Relaxed point defects in MgZrO3 (R3c)

Each is one defect in a periodic cell, named by the atoms that it adds and removes. Nearby atoms may have rearranged, and its site needn't be the most stable one. Unless it was free, the lattice is the bulk crystal's, which may come from another functional.

One interstitial H atom (HMg16O48Zr16, net moment 1 μB), relaxed in r2SCAN with the lattice free:
81
Lattice="5.2916 9.1651 0 5.2914 -9.165 0 0.0001 6.1101 -9.4992" pbc="T T T"
Mg 7.918 1.531 -9.495
Mg 5.274 6.109 -9.485
Mg 10.57 6.109 -9.495
Mg 7.917 10.688 -9.495
Zr 5.272 3.055 -8.845
Zr 2.63 7.638 -8.845
Zr 7.92 7.635 -8.845
Zr 5.274 12.219 -8.843
O 6.081 -1.666 -7.981
O 3.428 0.133 -7.982
O 6.313 1.531 -7.981
O 3.432 2.906 -7.979
O 8.68 2.907 -8.018
O 6.059 4.723 -7.978
O 0.798 4.76 -8.018
O 3.681 6.123 -7.978
O 8.97 6.116 -7.979
O 6.083 7.483 -7.978
O 3.421 9.307 -7.979
O 6.345 10.661 -8.018
Mg 5.274 -0.001 -7.112
Mg 2.633 4.586 -7.114
Mg 7.914 4.584 -7.114
Mg 5.276 9.158 -7.114
H 5.27 12.219 -6.775
Zr 5.279 -3.048 -6.479
Zr 2.633 1.519 -6.479
Zr 7.911 1.527 -6.479
Zr 5.274 6.109 -6.467
O 4.486 -1.387 -5.607
O 6.869 0.01 -5.607
O 4.468 1.375 -5.607
O 1.856 3.185 -5.587
O 7.134 3.198 -5.605
O 4.226 4.591 -5.603
O 9.516 4.611 -5.587
O 1.823 5.955 -5.605
O 7.113 5.961 -5.603
O 4.484 7.776 -5.603
O 6.866 9.176 -5.605
O 4.451 10.532 -5.587
Mg 5.274 -6.111 -4.686
Mg 7.919 -1.527 -4.738
Mg 5.274 3.053 -4.738
Mg 7.921 7.638 -4.738
Zr 5.274 -0.001 -4.094
Zr 2.633 4.583 -4.089
Zr 7.916 4.585 -4.089
Zr 5.273 9.159 -4.089
O 6.084 -4.737 -3.222
O 3.417 -2.912 -3.227
O 6.324 -1.519 -3.233
O 3.434 -0.15 -3.233
O 8.724 -0.152 -3.227
O 0.767 1.666 -3.222
O 6.065 1.668 -3.233
O 3.681 3.063 -3.227
O 8.971 3.069 -3.222
O 6.078 4.433 -3.229
O 3.42 6.252 -3.229
O 6.325 7.644 -3.229
Mg 5.274 -3.056 -2.365
Mg 2.628 1.527 -2.365
Mg 7.92 1.527 -2.365
Mg 5.274 6.109 -2.359
Zr 5.274 -6.111 -1.703
Zr 2.628 -1.527 -1.717
Zr 7.919 -1.529 -1.717
Zr 5.275 3.054 -1.717
O 4.48 -4.441 -0.854
O 6.861 -3.048 -0.863
O 4.467 -1.676 -0.854
O 1.842 0.149 -0.863
O 7.129 0.138 -0.854
O 4.227 1.536 -0.854
O 9.517 1.531 -0.854
O 1.826 2.908 -0.854
O 7.12 2.897 -0.863
O 4.485 4.721 -0.856
O 6.871 6.12 -0.856
O 4.467 7.487 -0.856
